Relaxed point defects in Y2Mo3O12 (Pbcn)

Each is one defect in a periodic cell, named by the atoms that it adds and removes. Nearby atoms may have rearranged, and its site needn't be the most stable one. Unless it was free, the lattice is the bulk crystal's, which may come from another functional.

Zr in place of one Y atom (Mo12O48Y7Zr, charge -3), loosely relaxed in HSE06:
68
Lattice="0 10.0194 0 0 0 10.1281 13.9813 0 0" pbc="T T T"
O 10.653 3.131 0.206
O 10.319 8.187 0.225
Zr 1.589 2.47 0.279
Y 5.308 7.56 0.28
O 13.529 3.115 0.572
O 7.492 8.183 0.63
O 8.933 0.609 0.821
O 12.039 5.57 0.814
Mo 11.999 3.831 1.107
Mo 9.001 8.903 1.13
O 7.898 3.802 1.407
O 13.105 8.731 1.433
O 1.114 0.815 1.556
O 5.857 5.802 1.686
O 2.079 3.475 2.088
O 4.744 8.586 2.244
Mo 6.993 4.783 2.54
Mo 0.074 9.759 2.517
O 11.81 3.529 2.834
O 9.213 8.62 2.856
O 12.926 0.736 3.44
O 8.117 5.806 3.419
O 1.04 8.776 3.619
O 6.146 3.752 3.662
Mo 1.982 3.929 3.809
Mo 4.986 8.921 3.943
O 1.923 5.678 4.094
O 5.035 0.628 4.22
O 0.488 3.228 4.421
O 6.514 8.229 4.432
Y 12.417 2.474 4.748
O 3.384 3.266 4.675
Y 8.638 7.545 4.739
O 3.716 8.191 4.899
O 10.309 1.877 5.302
O 10.656 6.824 5.279
Y 5.301 2.543 5.423
Y 1.641 7.495 5.39
O 7.48 1.857 5.659
O 13.469 6.856 5.665
O 12.04 4.4 5.923
O 8.948 9.437 5.897
Mo 8.983 1.15 6.187
Mo 11.979 6.125 6.202
O 13.11 1.314 6.506
O 7.905 6.356 6.471
O 5.885 4.337 6.681
O 1.152 9.278 6.714
O 2.141 6.343 7.228
O 4.758 1.551 7.292
Mo 0.026 0.272 7.625
Mo 7.014 5.326 7.585
O 9.163 1.459 7.899
O 11.76 6.453 7.903
O 8.129 4.281 8.448
O 12.88 9.244 8.502
O 6.145 6.338 8.717
O 0.896 1.298 8.794
Mo 4.908 1.185 9.043
Mo 1.992 5.993 8.971
O 1.889 4.242 9.338
O 4.992 9.44 9.369
O 0.474 6.716 9.512
O 6.459 1.914 9.56
Y 8.552 2.52 9.81
O 3.384 6.672 9.839
Y 12.421 7.503 9.845
O 3.5 1.87 9.956

Zr in place of one Y atom (Mo12O48Y7Zr, charge -2, atomic moments summing to 2.7 μB), loosely relaxed in HSE06:
68
Lattice="0 10.0194 0 0 0 10.1281 13.9813 0 0" pbc="T T T"
O 10.649 3.109 0.241
O 10.309 8.137 0.224
Zr 1.624 2.456 0.293
Y 5.262 7.512 0.322
O 13.5 3.11 0.591
O 7.494 8.128 0.638
O 8.932 0.561 0.802
O 12.026 5.542 0.791
Mo 11.989 3.828 1.11
Mo 8.998 8.857 1.12
O 7.889 3.745 1.422
O 13.127 8.663 1.458
O 1.12 0.904 1.553
O 5.87 5.751 1.693
O 2.118 3.567 2.104
O 4.759 8.56 2.295
Mo 0.069 9.781 2.526
Mo 7.001 4.743 2.552
O 11.788 3.592 2.835
O 9.215 8.586 2.844
O 12.894 0.826 3.4
O 8.113 5.773 3.435
O 1.052 8.75 3.617
O 6.141 3.722 3.672
Mo 1.998 3.945 3.819
Mo 4.988 8.918 3.987
O 1.967 5.669 4.069
O 5.016 0.629 4.255
O 0.524 3.266 4.447
O 6.522 8.246 4.484
Y 12.394 2.475 4.705
O 3.353 3.265 4.696
Y 8.641 7.531 4.737
O 3.728 8.186 4.948
O 10.306 1.863 5.281
O 10.642 6.798 5.296
Y 5.324 2.53 5.448
Y 1.615 7.527 5.372
O 13.456 6.858 5.631
O 7.483 1.839 5.686
O 12.052 4.39 5.921
O 8.968 9.434 5.902
Mo 9 1.14 6.192
Mo 11.985 6.115 6.201
O 13.099 1.3 6.494
O 7.91 6.358 6.503
O 5.898 4.353 6.679
O 1.123 9.31 6.743
O 2.084 6.325 7.182
O 4.705 1.614 7.31
Mo 0.002 0.3 7.625
Mo 7.022 5.323 7.601
O 9.222 1.447 7.895
O 11.784 6.455 7.896
O 8.127 4.267 8.455
O 12.864 9.298 8.488
O 6.154 6.318 8.734
O 0.854 1.34 8.767
Mo 2.004 5.97 8.94
Mo 4.899 1.132 9.035
O 1.867 4.178 9.362
O 4.984 9.407 9.42
O 6.49 1.834 9.506
O 0.478 6.769 9.452
Y 8.533 2.473 9.81
O 3.377 6.621 9.902
Y 12.483 7.505 9.875
O 3.449 1.785 9.964
